Relaxed surfaces of Ni4Si (I4/m)

Miller indices refer to the conventional cell with roughly a = 5.5 Å, c = 3.6 Å. A slab's termination, or an adsorbate's site, needn't be the most stable one. Unless it was free, the lattice is the bulk crystal's, which may come from another functional.

A (121) slab (16 Ni and 4 Si atoms), relaxed in RPBE:
20
Lattice="4.311 0 0 -2.0333 6.2914 0 0 0 20.1392" pbc="T T F"
Ni 1.431 2.402 6.998
Ni -0.679 3.637 7.007
Ni 1.472 4.921 7.028
Ni -0.662 6.21 7.001
Si 3.557 1.139 7.106
Ni 2.868 2.472 9.039
Si 0.769 3.717 9.028
Ni -1.324 4.962 9.03
Ni 0.711 1.19 9.082
Ni 0.835 6.215 9.068
Si 4.301 0.003 11.112
Ni 2.202 1.248 11.1
Ni 0.048 2.53 11.057
Ni 2.202 3.796 11.071
Ni 0.05 5.049 11.11
Si 1.513 2.581 13.033
Ni 1.439 0.082 13.132
Ni 3.639 1.318 13.141
Ni -0.612 3.801 13.139
Ni 1.565 5.09 13.111

A (121) slab with CO added as an adsorbate (1 C, 32 Ni, 1 O and 8 Si atoms), relaxed in RPBE with the first 20 atoms held:
42
Lattice="2.2778 6.2914 0 -8.6221 0 0 0 0 20.1392" pbc="T T F"
Ni -7.191 2.402 5.748
Ni -2.88 2.402 5.748
Ni -4.99 3.637 5.757
Ni -0.679 3.637 5.757
Ni -2.839 4.921 5.778
Ni 1.472 4.921 5.778
Ni -4.973 6.21 5.751
Ni -0.662 6.21 5.751
Si -5.065 1.139 5.856
Si -0.754 1.139 5.856
Ni -7.911 1.19 7.832
Ni -3.6 1.19 7.832
Ni -5.754 2.472 7.789
Ni -1.443 2.472 7.789
Si -3.542 3.717 7.778
Si 0.769 3.717 7.778
Ni -5.635 4.962 7.78
Ni -1.324 4.962 7.78
Ni -3.476 6.215 7.818
Ni 0.835 6.215 7.818
Si -4.32 0 9.846
Ni -4.269 2.518 9.822
Ni 0.045 2.523 9.812
Ni -6.425 3.797 9.815
Ni -2.11 3.799 9.823
Si -0.019 0 9.86
Ni -6.408 1.245 9.862
Ni -2.127 1.241 9.86
Ni -4.255 5.049 9.857
Ni 0.037 5.052 9.876
Si -7.109 2.578 11.784
Si -2.799 2.603 11.77
Ni -7.227 0.079 11.865
Ni -0.693 1.302 11.893
Ni -4.938 3.802 11.878
Ni -0.602 3.767 11.891
Ni -2.75 5.091 11.914
Ni 1.551 5.086 11.862
Ni -2.885 0.091 11.976
Ni -4.997 1.315 11.986
C -2.061 6.253 13.304
O -2.077 6.263 14.493

A (121) slab with CO added as an adsorbate (1 C, 32 Ni, 1 O and 8 Si atoms), relaxed in RPBE with the first 20 atoms held:
42
Lattice="2.2778 6.2914 0 -8.6221 0 0 0 0 20.1392" pbc="T T F"
Ni -7.191 2.402 5.748
Ni -2.88 2.402 5.748
Ni -4.99 3.637 5.757
Ni -0.679 3.637 5.757
Ni -2.839 4.921 5.778
Ni 1.472 4.921 5.778
Ni -4.973 6.21 5.751
Ni -0.662 6.21 5.751
Si -5.065 1.139 5.856
Si -0.754 1.139 5.856
Ni -7.911 1.19 7.832
Ni -3.6 1.19 7.832
Ni -5.754 2.472 7.789
Ni -1.443 2.472 7.789
Si -3.542 3.717 7.778
Si 0.769 3.717 7.778
Ni -5.635 4.962 7.78
Ni -1.324 4.962 7.78
Ni -3.476 6.215 7.818
Ni 0.835 6.215 7.818
Ni -4.275 2.536 9.827
Ni 0.044 2.53 9.8
Ni -6.423 3.795 9.825
Ni -2.11 3.794 9.808
Si -4.325 0.003 9.85
Ni -6.436 1.235 9.86
Ni -2.119 1.25 9.851
Ni -4.262 5.038 9.855
Ni 0.067 5.055 9.876
Si 2.262 6.283 9.863
Si -7.123 2.556 11.768
Si -2.797 2.589 11.778
Ni -2.717 5.09 11.841
Ni -2.874 0.084 11.88
Ni -4.982 1.324 11.887
Ni -0.682 1.327 11.877
Ni -0.61 3.803 11.885
Ni -7.17 0.066 11.954
Ni -4.935 3.816 11.987
Ni 1.562 5.058 11.957
C -5.617 5.199 13.307
O -5.623 5.155 14.495
